Relaxed structures: NbW2Mo9

Biaxial strain was applied to NbW2Mo9 in the (010) plane. Positive strain is tensile. Indices refer to the conventional cell of the ordered crystal (Immm). The atoms and the rest of the lattice relaxed, so that the only stress is the imposed one.

NbW2Mo9 (Immm), relaxed in HSE06:
{"group": "Immm", "cell": {"a": 4.451, "b": 8.92, "c": 9.461}, "sites": [["Mo", "2d", 0, 0.5, 0], ["Mo", "4h", 0, 0.2494, 0.5], ["Mo", "4j", 0, 0.5, 0.331], ["Mo", "8l", 0, 0.2523, 0.1673], ["Nb", "2a", 0, 0, 0], ["W", "4i", 0, 0, 0.3336]]}

NbW2Mo9 (Immm), relaxed in HISS:
{"group": "Immm", "cell": {"a": 4.439, "b": 8.91, "c": 9.448}, "sites": [["Mo", "2d", 0, 0.5, 0], ["Mo", "4h", 0, 0.2497, 0.5], ["Mo", "4j", 0, 0.5, 0.3308], ["Mo", "8l", 0, 0.2526, 0.1674], ["Nb", "2a", 0, 0, 0], ["W", "4i", 0, 0, 0.3336]]}

NbW2Mo9 (Immm), -1.5% biaxial strain in the (010) plane, relaxed in r2SCAN:
{"group": "Immm", "cell": {"a": 4.41, "b": 9.066, "c": 9.355}, "sites": [["Mo", "2b", 0, 0.5, 0.5], ["Mo", "4g", 0, 0.2487, 0], ["Mo", "4j", 0, 0.5, 0.1687], ["Mo", "8l", 0, 0.2517, 0.3327], ["Nb", "2c", 0, 0, 0.5], ["W", "4i", 0, 0, 0.1664]]}

NbW2Mo9 (Immm), -1.5% biaxial strain in the (010) plane, relaxed in PBEsol:
{"group": "Immm", "cell": {"a": 4.385, "b": 9.007, "c": 9.293}, "sites": [["Mo", "2b", 0, 0.5, 0.5], ["Mo", "4g", 0, 0.2488, 0], ["Mo", "4j", 0, 0.5, 0.1684], ["Mo", "8l", 0, 0.2514, 0.3328], ["Nb", "2c", 0, 0, 0.5], ["W", "4i", 0, 0, 0.1665]]}

NbW2Mo9 (Immm), -1.5% biaxial strain in the (010) plane, relaxed in r2SCAN+SOC:
{"group": "Immm", "cell": {"a": 4.41, "b": 9.069, "c": 9.355}, "sites": [["Mo", "2d", 0, 0.5, 0], ["Mo", "4h", 0, 0.2488, 0.5], ["Mo", "4j", 0, 0.5, 0.3313], ["Mo", "8l", 0, 0.2517, 0.1673], ["Nb", "2a", 0, 0, 0], ["W", "4i", 0, 0, 0.3336]]}

NbW2Mo9 (Immm), -1.5% biaxial strain in the (010) plane, relaxed in HSE06:
{"group": "Immm", "cell": {"a": 4.385, "b": 9.033, "c": 9.318}, "sites": [["Mo", "2d", 0, 0.5, 0], ["Mo", "4h", 0, 0.2493, 0.5], ["Mo", "4j", 0, 0.5, 0.3313], ["Mo", "8l", 0, 0.2521, 0.1673], ["Nb", "2a", 0, 0, 0], ["W", "4i", 0, 0, 0.3335]]}

NbW2Mo9 (Immm), -1.5% biaxial strain in the (010) plane, relaxed in HISS:
{"group": "Immm", "cell": {"a": 4.373, "b": 9.027, "c": 9.305}, "sites": [["Mo", "2d", 0, 0.5, 0], ["Mo", "4h", 0, 0.2496, 0.5], ["Mo", "4j", 0, 0.5, 0.331], ["Mo", "8l", 0, 0.2525, 0.1673], ["Nb", "2a", 0, 0, 0], ["W", "4i", 0, 0, 0.3335]]}

NbW2Mo9 (Immm), -0.75% biaxial strain in the (010) plane, relaxed in r2SCAN:
{"group": "Immm", "cell": {"a": 4.444, "b": 9.007, "c": 9.426}, "sites": [["Mo", "2b", 0, 0.5, 0.5], ["Mo", "4g", 0, 0.2488, 0], ["Mo", "4j", 0, 0.5, 0.1688], ["Mo", "8l", 0, 0.2518, 0.3327], ["Nb", "2c", 0, 0, 0.5], ["W", "4i", 0, 0, 0.1664]]}

NbW2Mo9 (Immm), -0.75% biaxial strain in the (010) plane, relaxed in PBEsol:
{"group": "Immm", "cell": {"a": 4.418, "b": 8.946, "c": 9.364}, "sites": [["Mo", "2d", 0, 0.5, 0], ["Mo", "4h", 0, 0.2488, 0.5], ["Mo", "4j", 0, 0.5, 0.3315], ["Mo", "8l", 0, 0.2516, 0.1672], ["Nb", "2a", 0, 0, 0], ["W", "4i", 0, 0, 0.3335]]}

NbW2Mo9 (Immm), -0.75% biaxial strain in the (010) plane, relaxed in r2SCAN+SOC:
{"group": "Immm", "cell": {"a": 4.444, "b": 9.009, "c": 9.426}, "sites": [["Mo", "2d", 0, 0.5, 0], ["Mo", "4h", 0, 0.2489, 0.5], ["Mo", "4j", 0, 0.5, 0.3312], ["Mo", "8l", 0, 0.2519, 0.1673], ["Nb", "2a", 0, 0, 0], ["W", "4i", 0, 0, 0.3336]]}

NbW2Mo9 (Immm), -0.75% biaxial strain in the (010) plane, relaxed in HSE06:
{"group": "Immm", "cell": {"a": 4.418, "b": 8.975, "c": 9.389}, "sites": [["Mo", "2d", 0, 0.5, 0], ["Mo", "4h", 0, 0.2494, 0.5], ["Mo", "4j", 0, 0.5, 0.3311], ["Mo", "8l", 0, 0.2522, 0.1673], ["Nb", "2a", 0, 0, 0], ["W", "4i", 0, 0, 0.3335]]}

NbW2Mo9 (Immm), -0.75% biaxial strain in the (010) plane, relaxed in HISS:
{"group": "Immm", "cell": {"a": 4.406, "b": 8.971, "c": 9.376}, "sites": [["Mo", "2d", 0, 0.5, 0], ["Mo", "4h", 0, 0.2497, 0.5], ["Mo", "4j", 0, 0.5, 0.3309], ["Mo", "8l", 0, 0.2526, 0.1674], ["Nb", "2a", 0, 0, 0], ["W", "4i", 0, 0, 0.3335]]}

NbW2Mo9 (Immm), +0.75% biaxial strain in the (010) plane, relaxed in r2SCAN:
{"group": "Immm", "cell": {"a": 4.511, "b": 8.887, "c": 9.569}, "sites": [["Mo", "2d", 0, 0.5, 0], ["Mo", "4h", 0, 0.2489, 0.5], ["Mo", "4j", 0, 0.5, 0.3309], ["Mo", "8l", 0, 0.252, 0.1674], ["Nb", "2a", 0, 0, 0], ["W", "4i", 0, 0, 0.3336]]}

NbW2Mo9 (Immm), +0.75% biaxial strain in the (010) plane, relaxed in PBEsol:
{"group": "Immm", "cell": {"a": 4.485, "b": 8.826, "c": 9.505}, "sites": [["Mo", "2d", 0, 0.5, 0], ["Mo", "4h", 0, 0.249, 0.5], ["Mo", "4j", 0, 0.5, 0.3313], ["Mo", "8l", 0, 0.2518, 0.1673], ["Nb", "2a", 0, 0, 0], ["W", "4i", 0, 0, 0.3335]]}

NbW2Mo9 (Immm), +0.75% biaxial strain in the (010) plane, relaxed in r2SCAN+SOC:
{"group": "Immm", "cell": {"a": 4.511, "b": 8.891, "c": 9.569}, "sites": [["Mo", "2d", 0, 0.5, 0], ["Mo", "4h", 0, 0.2489, 0.5], ["Mo", "4j", 0, 0.5, 0.3309], ["Mo", "8l", 0, 0.2521, 0.1674], ["Nb", "2a", 0, 0, 0], ["W", "4i", 0, 0, 0.3336]]}

NbW2Mo9 (Immm), +0.75% biaxial strain in the (010) plane, relaxed in HSE06:
{"group": "Immm", "cell": {"a": 4.485, "b": 8.86, "c": 9.531}, "sites": [["Mo", "2b", 0, 0.5, 0.5], ["Mo", "4g", 0, 0.2494, 0], ["Mo", "4j", 0, 0.5, 0.1691], ["Mo", "8l", 0, 0.2524, 0.3326], ["Nb", "2c", 0, 0, 0.5], ["W", "4i", 0, 0, 0.1664]]}

NbW2Mo9 (Immm), +0.75% biaxial strain in the (010) plane, relaxed in HISS:
{"group": "Immm", "cell": {"a": 4.473, "b": 8.851, "c": 9.518}, "sites": [["Mo", "2d", 0, 0.5, 0], ["Mo", "4h", 0, 0.2497, 0.5], ["Mo", "4j", 0, 0.5, 0.3307], ["Mo", "8l", 0, 0.2527, 0.1674], ["Nb", "2a", 0, 0, 0], ["W", "4i", 0, 0, 0.3336]]}

NbW2Mo9 (Immm), +1.5% biaxial strain in the (010) plane, relaxed in r2SCAN:
{"group": "Immm", "cell": {"a": 4.545, "b": 8.829, "c": 9.64}, "sites": [["Mo", "2d", 0, 0.5, 0], ["Mo", "4h", 0, 0.2489, 0.5], ["Mo", "4j", 0, 0.5, 0.3308], ["Mo", "8l", 0, 0.2521, 0.1675], ["Nb", "2a", 0, 0, 0], ["W", "4i", 0, 0, 0.3336]]}

NbW2Mo9 (Immm), +1.5% biaxial strain in the (010) plane, relaxed in PBEsol:
{"group": "Immm", "cell": {"a": 4.518, "b": 8.77, "c": 9.576}, "sites": [["Mo", "2d", 0, 0.5, 0], ["Mo", "4h", 0, 0.249, 0.5], ["Mo", "4j", 0, 0.5, 0.3312], ["Mo", "8l", 0, 0.2519, 0.1674], ["Nb", "2a", 0, 0, 0], ["W", "4i", 0, 0, 0.3335]]}

NbW2Mo9 (Immm), +1.5% biaxial strain in the (010) plane, relaxed in r2SCAN+SOC:
{"group": "Immm", "cell": {"a": 4.545, "b": 8.832, "c": 9.64}, "sites": [["Mo", "2d", 0, 0.5, 0], ["Mo", "4h", 0, 0.2489, 0.5], ["Mo", "4j", 0, 0.5, 0.3308], ["Mo", "8l", 0, 0.2522, 0.1675], ["Nb", "2a", 0, 0, 0], ["W", "4i", 0, 0, 0.3336]]}

NbW2Mo9 (Immm), +1.5% biaxial strain in the (010) plane, relaxed in HSE06:
{"group": "Immm", "cell": {"a": 4.518, "b": 8.801, "c": 9.602}, "sites": [["Mo", "2d", 0, 0.5, 0], ["Mo", "4h", 0, 0.2494, 0.5], ["Mo", "4j", 0, 0.5, 0.3308], ["Mo", "8l", 0, 0.2525, 0.1674], ["Nb", "2a", 0, 0, 0], ["W", "4i", 0, 0, 0.3336]]}

NbW2Mo9 (Immm), +1.5% biaxial strain in the (010) plane, relaxed in HISS:
{"group": "Immm", "cell": {"a": 4.506, "b": 8.793, "c": 9.588}, "sites": [["Mo", "2d", 0, 0.5, 0], ["Mo", "4h", 0, 0.2497, 0.5], ["Mo", "4j", 0, 0.5, 0.3306], ["Mo", "8l", 0, 0.2528, 0.1675], ["Nb", "2a", 0, 0, 0], ["W", "4i", 0, 0, 0.3337]]}

NbW2Mo9 (Immm), +1.5% biaxial strain in the (010) plane, other dimensions held, relaxed in r2SCAN:
{"group": "Immm", "cell": {"a": 4.545, "b": 8.947, "c": 9.64}, "sites": [["Mo", "2d", 0, 0.5, 0], ["Mo", "4h", 0, 0.2487, 0.5], ["Mo", "4j", 0, 0.5, 0.3307], ["Mo", "8l", 0, 0.2521, 0.1675], ["Nb", "2a", 0, 0, 0], ["W", "4i", 0, 0, 0.3337]]}

NbW2Mo9 (Immm), +1.5% biaxial strain in the (010) plane, other dimensions held, relaxed in PBEsol:
{"group": "Immm", "cell": {"a": 4.518, "b": 8.885, "c": 9.576}, "sites": [["Mo", "2d", 0, 0.5, 0], ["Mo", "4h", 0, 0.2488, 0.5], ["Mo", "4j", 0, 0.5, 0.3311], ["Mo", "8l", 0, 0.2519, 0.1674], ["Nb", "2a", 0, 0, 0], ["W", "4i", 0, 0, 0.3336]]}

NbW2Mo9 (Immm), +1.5% biaxial strain in the (010) plane, other dimensions held, relaxed in r2SCAN+SOC:
{"group": "Immm", "cell": {"a": 4.545, "b": 8.95, "c": 9.64}, "sites": [["Mo", "2d", 0, 0.5, 0], ["Mo", "4h", 0, 0.2487, 0.5], ["Mo", "4j", 0, 0.5, 0.3307], ["Mo", "8l", 0, 0.2522, 0.1675], ["Nb", "2a", 0, 0, 0], ["W", "4i", 0, 0, 0.3337]]}

NbW2Mo9 (Immm), +1.5% biaxial strain in the (010) plane, other dimensions held, relaxed in HSE06:
{"group": "Immm", "cell": {"a": 4.518, "b": 8.919, "c": 9.602}, "sites": [["Mo", "2d", 0, 0.5, 0], ["Mo", "4h", 0, 0.2492, 0.5], ["Mo", "4j", 0, 0.5, 0.3307], ["Mo", "8l", 0, 0.2525, 0.1674], ["Nb", "2a", 0, 0, 0], ["W", "4i", 0, 0, 0.3337]]}

NbW2Mo9 (Immm), +1.5% biaxial strain in the (010) plane, other dimensions held, relaxed in HISS:
{"group": "Immm", "cell": {"a": 4.506, "b": 8.91, "c": 9.588}, "sites": [["Mo", "2d", 0, 0.5, 0], ["Mo", "4h", 0, 0.2495, 0.5], ["Mo", "4j", 0, 0.5, 0.3304], ["Mo", "8l", 0, 0.2529, 0.1675], ["Nb", "2a", 0, 0, 0], ["W", "4i", 0, 0, 0.3337]]}
